Relaxed surfaces of Si9N6O2 (P21)

Miller indices refer to the conventional cell with roughly a = 5.5 Å, b = 4.9 Å, c = 16.9 Å, beta = 90.3°. A slab's termination, or an adsorbate's site, needn't be the most stable one. Unless it was free, the lattice is the bulk crystal's, which may come from another functional.

A (001) slab (12 N, 4 O and 18 Si atoms), relaxed in r2SCAN with the first 18 atoms held:
34
Lattice="4.8778 0 0 0 5.3763 0 0 0 28.8951" pbc="T T F"
Si 3.504 3.113 11.698
Si 1.044 4.881 11.702
N 1.795 3.328 12.015
N 4.233 4.645 12.09
N 1.816 0.637 12.772
N 4.246 1.976 12.79
Si 3.495 0.455 13.107
Si 1.058 2.162 13.082
O 1.349 2.57 14.631
O 3.785 0.066 14.656
Si 3.525 0.487 16.203
Si 1.087 2.167 16.189
N 1.842 0.655 16.528
N 4.284 1.999 16.538
N 1.845 3.342 17.194
N 4.281 4.686 17.205
Si 3.526 3.175 17.544
Si 1.086 4.854 17.53
Si 1.414 3.06 6.591
Si 2.842 4.653 7.426
Si 2.397 1.472 8.109
Si 0.034 3.999 8.289
Si 0.823 0.442 9.539
Si 4.098 2.229 9.557
O 3.811 2.804 19.099
O 1.337 5.235 19.093
Si 3.505 3.16 20.662
Si 1.127 4.791 20.65
N 1.845 3.292 20.978
N 4.319 4.652 21.02
Si 3.48 0.601 21.544
N 1.842 0.628 21.642
N 4.306 2.009 21.649
Si 1.148 2.243 22.358
